Relaxed crystal structures

Sm3ThP4 (Cmmm), relaxed in r2SCAN:
{"group": "Cmmm", "cell": {"a": 8.233, "b": 11.642, "c": 4.126}, "sites": [["Sm", "2a", 0, 0, 0], ["Sm", "4f", 0.25, 0.25, 0.5], ["Th", "2b", 0.5, 0, 0], ["P", "4h", 0.2502, 0, 0.5], ["P", "4i", 0, 0.2506, 0]]}

TiW3P4 (P-6m2), relaxed in r2SCAN:
{"group": "P-6m2", "cell": {"a": 6.662, "c": 3.297}, "sites": [["Ti", "1a", 0, 0, 0], ["W", "3j", 0.5128, 0.4872, 0], ["P", "3k", 0.8553, 0.1447, 0.5], ["P", "1f", "2/3", "1/3", 0.5]]}

W3RuP4 (Pm), relaxed in r2SCAN:
{"group": "Pm", "cell": {"a": 5.623, "b": 3.302, "c": 6.174, "beta": 89.62}, "sites": [["Ru", "1a", 0, 0, 0], ["W", "1a", 0.5012, 0, 0.1213], ["W", "1b", 0.479, 0.5, 0.4971], ["W", "1b", 0.9775, 0.5, 0.6052], ["P", "1a", 0.1683, 0, 0.3695], ["P", "1a", 0.6724, 0, 0.7407], ["P", "1b", 0.2923, 0.5, 0.8796], ["P", "1b", 0.8085, 0.5, 0.2286]]}

HfTi3P4 (P3m1), relaxed in r2SCAN:
{"group": "P3m1", "cell": {"a": 3.546, "c": 11.839}, "sites": [["Hf", "1b", "1/3", "2/3", 0.13], ["Ti", "1b", "1/3", "2/3", 0.4025], ["Ti", "1c", "2/3", "1/3", 0.6285], ["Ti", "1c", "2/3", "1/3", 0.8902], ["P", "1a", 0, 0, 0.0019], ["P", "1c", "2/3", "1/3", 0.2713], ["P", "1a", 0, 0, 0.5155], ["P", "1b", "1/3", "2/3", 0.7591]]}

PdSi3P4 (I-42m), relaxed in r2SCAN:
{"group": "I-42m", "cell": {"a": 5.265, "c": 10.541}, "sites": [["Pd", "2a", 0, 0, 0], ["Si", "2b", 0, 0, 0.5], ["Si", "4d", 0, 0.5, 0.25], ["P", "8i", 0.2546, 0.2546, 0.1241]]}

PtSi3P4 (I-42m), relaxed in r2SCAN:
{"group": "I-42m", "cell": {"a": 5.26, "c": 10.542}, "sites": [["Pt", "2a", 0, 0, 0], ["Si", "2b", 0, 0, 0.5], ["Si", "4d", 0, 0.5, 0.25], ["P", "8i", 0.2535, 0.2535, 0.1235]]}

PdSi3P4 (Pmn21), relaxed in r2SCAN:
{"group": "Pmn2_1", "cell": {"a": 7.365, "b": 6.421, "c": 6.177}, "sites": [["Pd", "2a", 0, 0.8437, 0], ["Si", "2a", 0, 0.1798, 0.4859], ["Si", "4b", 0.2517, 0.3385, -0.012], ["P", "2a", 0, 0.8449, 0.3713], ["P", "2a", 0, 0.1784, 0.8564], ["P", "4b", 0.2506, 0.3332, 0.3586]]}

NiSi3P4 (Pmn21), relaxed in r2SCAN:
{"group": "Pmn2_1", "cell": {"a": 7.26, "b": 6.305, "c": 6.055}, "sites": [["Ni", "2a", 0, 0.838, 0], ["Si", "2a", 0, 0.1745, 0.4924], ["Si", "4b", 0.2514, 0.3363, 0.9937], ["P", "2a", 0, 0.8404, 0.3543], ["P", "2a", 0, 0.1571, 0.8706], ["P", "4b", 0.2615, 0.3252, 0.3715]]}

PdSi3P4 (P-43m), relaxed in r2SCAN:
{"group": "P-43m", "cell": {"a": 5.271}, "sites": [["Pd", "1a", 0, 0, 0], ["Si", "3c", 0, 0.5, 0.5], ["P", "4e", 0.2487, 0.2487, 0.2487]]}

NiSi3P4 (Pmc21), relaxed in r2SCAN:
{"group": "Pmc2_1", "cell": {"a": 7.284, "b": 6.321, "c": 12.032}, "sites": [["Ni", "2a", 0, 0.6693, 0], ["Ni", "2b", 0.5, -0.0009, 0.252], ["Si", "2b", 0.5, 0.6618, -0.0018], ["Si", "4c", 0.2504, 0.171, -0.0009], ["Si", "2a", 0, 0.0011, 0.2498], ["Si", "4c", 0.2495, 0.5005, 0.2496], ["P", "2a", 0, 0.6707, 0.179], ["P", "2b", 0.5, 0.6796, 0.1877], ["P", "4c", 0.2596, 0.1601, 0.1903], ["P", "2b", 0.5, 0.0035, 0.4298], ["P", "2a", 0, 0.0122, 0.4384], ["P", "4c", 0.2396, 0.4897, 0.4377]]}

NiSi3P4 (Pmn21), relaxed in r2SCAN:
{"group": "Pmn2_1", "cell": {"a": 7.293, "b": 6.329, "c": 18.005}, "sites": [["Ni", "2a", 0, 0.0027, 0], ["Ni", "2a", 0, 0.6671, 0.6676], ["Ni", "2a", 0, 0.6663, 0.3341], ["Si", "2a", 0, 0.0042, 0.4991], ["Si", "4b", 0.2507, 0.5064, -0.0005], ["Si", "2a", 0, 0.3357, 0.1661], ["Si", "4b", 0.2498, 0.8344, 0.1678], ["Si", "2a", 0, 0.334, 0.8338], ["Si", "4b", 0.2498, 0.1663, 0.3321], ["P", "2a", 0, 0.0039, 0.1199], ["P", "2a", 0, 0.9874, 0.6257], ["P", "4b", 0.2598, 0.4949, 0.1272], ["P", "2a", 0, 0.6637, 0.7862], ["P", "2a", 0, 0.3493, 0.2916], ["P", "4b", 0.2408, 0.8242, 0.2939], ["P", "2a", 0, 0.6696, 0.4535], ["P", "2a", 0, 0.3224, 0.9598], ["P", "4b", 0.2598, 0.155, 0.4581]]}

NiSi3P4 (Cm), relaxed in r2SCAN:
{"group": "Cm", "cell": {"a": 7.377, "b": 7.37, "c": 6.343, "beta": 125.71}, "sites": [["Ni", "2a", 0, 0, 0], ["Si", "2a", 0.3635, 0, 0.2348], ["Si", "4b", 0.52, 0.25, 0.5087], ["P", "2a", 0.5177, 0, 0.0109], ["P", "2a", 0.8925, 0, 0.2471], ["P", "4b", 0.9031, 0.2427, 0.7758]]}
